Relaxed structures: C2/m As2Te3(100) on P63mc CdS(10-10)

2 cells of As2Te3(100) on 3 of CdS(10-10), with [010] along [1-210]; the film is strained by +3.2% and +1.2% in the plane and −0.8% along its normal. The learned potential PET-MAD placed the film on the substrate, for up to three pairs of terminations. DFT then relaxed up to 6 Å on each side of the interface, with the rest of the substrate held and the rest of the film rigid, and the same atoms of each slab alone.

The strained slab of C2/m As2Te3(100) alone (32 As and 48 Te atoms), relaxed in r2SCAN+rVV10:
80
Lattice="4.1492 0 0 0 20.2823 0 0 0 43.2" pbc="T T F"
Te 0.054 1.935 7.641
Te 0.054 12.075 7.646
As 2.127 3.29 8.816
As 2.127 13.431 8.819
Te 2.13 8.821 9.018
Te 2.128 18.964 9.017
As 0.052 0.268 10.139
As 0.054 10.406 10.141
Te 0.057 5.668 10.331
Te 0.054 15.809 10.334
Te 2.128 2.131 11.158
Te 2.13 12.271 11.16
As 2.129 7.452 11.419
As 2.126 17.595 11.419
Te 0.055 9.063 12.533
Te 0.052 19.208 12.531
As 0.058 4.365 12.61
As 0.058 14.504 12.612
Te 2.134 5.682 13.864
Te 2.134 15.823 13.864
Te 2.13 1.421 14.843
Te 2.13 11.562 14.843
As 0.057 2.729 16.051
As 0.057 12.871 16.051
Te 0.055 8.17 16.221
Te 0.055 18.311 16.221
As 2.13 9.796 17.32
As 2.13 19.938 17.32
Te 2.127 4.981 17.578
Te 2.127 15.122 17.578
Te 0.057 1.513 18.378
Te 0.057 11.655 18.378
As 0.053 6.847 18.631
As 0.053 16.988 18.631
Te 2.128 8.474 19.726
Te 2.128 18.615 19.726
As 2.132 3.774 19.902
As 2.132 13.915 19.902
Te 0.059 5.083 21.11
Te 0.059 15.224 21.11
Te 0.055 0.822 22.089
Te 0.055 10.964 22.089
As 2.131 2.13 23.297
As 2.131 12.272 23.297
Te 2.129 7.571 23.467
Te 2.129 17.712 23.467
As 0.056 9.198 24.566
As 0.056 19.339 24.566
Te 0.052 4.382 24.823
Te 0.052 14.523 24.823
Te 2.131 0.915 25.624
Te 2.131 11.056 25.624
As 2.127 6.248 25.877
As 2.127 16.389 25.877
Te 0.053 7.875 26.972
Te 0.053 18.016 26.972
As 0.058 3.175 27.148
As 0.058 13.316 27.148
Te 2.134 4.484 28.356
Te 2.134 14.625 28.356
Te 2.13 0.223 29.334
Te 2.13 10.365 29.334
As 0.057 1.532 30.543
As 0.057 11.673 30.543
Te 0.053 6.97 30.67
Te 0.053 17.111 30.67
As 2.124 8.591 31.799
As 2.124 18.733 31.799
Te 2.126 3.801 32.064
Te 2.126 13.942 32.064
Te 0.048 0.267 32.847
Te 0.048 10.409 32.847
As 0.049 5.672 33.085
As 0.049 15.813 33.085
Te 2.131 7.276 34.217
Te 2.131 17.417 34.217
As 2.135 2.65 34.412
As 2.135 12.791 34.412
Te 0.059 3.98 35.599
Te 0.059 14.121 35.599
